Relaxed structures from a DFT study of the gas-phase ligand exchange RhCl(PF3)2 + Zn(C2H5)2 → Rh(C2H5)(PF3)2 + Zn(C2H5)Cl

They can include metastable forms and fragments. Learned potentials proposed many of the starting structures.

A free molecule (2 C, 6 F, 5 H, 2 P and 1 Rh atoms, singlet), relaxed in ωB97X-D3(BJ):
16
pbc="F F F"
Rh 0.07 0.079 0.181
C 1.028 -0.53 -1.532
H 0.812 0.072 -2.424
H 0.972 -1.606 -1.736
C 2.191 -0.085 -0.717
H 1.87 0.327 0.364
H 2.891 -0.877 -0.42
H 2.732 0.79 -1.102
F 0.426 1.441 3.148
P -0.587 0.818 2.123
F -1.657 1.962 2.172
F -1.296 -0.17 3.111
F -2.361 0.319 -1.852
P -1.845 -0.415 -0.571
F -3.135 -0.242 0.3
F -2.111 -1.883 -1.043

The products' complex (4 C, 1 Cl, 6 F, 10 H, 2 P, 1 Rh and 1 Zn atoms, singlet), relaxed in ωB97X-D3(BJ):
25
pbc="F F F"
Rh 0.452 -0.842 0.928
Cl 2.203 0.776 1.465
F -1.017 1.034 3.103
P -0.487 -0.424 2.895
F -1.762 -1.191 3.367
F 0.35 -0.545 4.208
F -1.695 -0.894 -1.379
P -1.196 -1.64 -0.1
F -1.101 -3.075 -0.712
F -2.584 -1.79 0.6
Zn 0.569 1.429 -0.034
C 1.426 -1.195 -0.901
H 0.838 -1.508 -1.777
H 1.995 -0.305 -1.226
C 2.394 -2.304 -0.483
H 1.86 -3.221 -0.186
H 3.071 -2.579 -1.31
H 3.031 -1.994 0.362
C -0.247 2.793 -1.169
H 0.127 3.78 -0.848
H 0.129 2.643 -2.196
C -1.782 2.768 -1.154
H -2.185 2.943 -0.143
H -2.211 3.544 -1.812
H -2.178 1.798 -1.497

The reactants' complex (4 C, 1 Cl, 6 F, 10 H, 2 P, 1 Rh and 1 Zn atoms, singlet), relaxed in ωB97X-D3(BJ):
25
pbc="F F F"
Rh -1.263 0.972 0.78
Cl 0.187 -0.844 0.969
F -2.687 -1.19 2.578
P -2.089 0.238 2.584
F -3.277 0.991 3.257
F -1.156 0.119 3.813
F -4.174 2.295 0.655
P -2.648 2.596 0.704
F -2.664 3.642 1.856
F -2.558 3.575 -0.505
Zn 1.797 -0.698 -1.082
C 1.049 0.917 -1.954
H 1.868 1.648 -2.071
H 0.757 0.642 -2.983
C -0.133 1.621 -1.29
H 0.17 2.004 -0.278
H -0.502 2.513 -1.821
H -1.02 0.93 -1.257
C 2.949 -2.25 -0.731
H 3.672 -2.37 -1.558
H 3.561 -2.017 0.16
C 2.195 -3.569 -0.502
H 1.482 -3.49 0.335
H 2.874 -4.409 -0.27
H 1.61 -3.867 -1.39
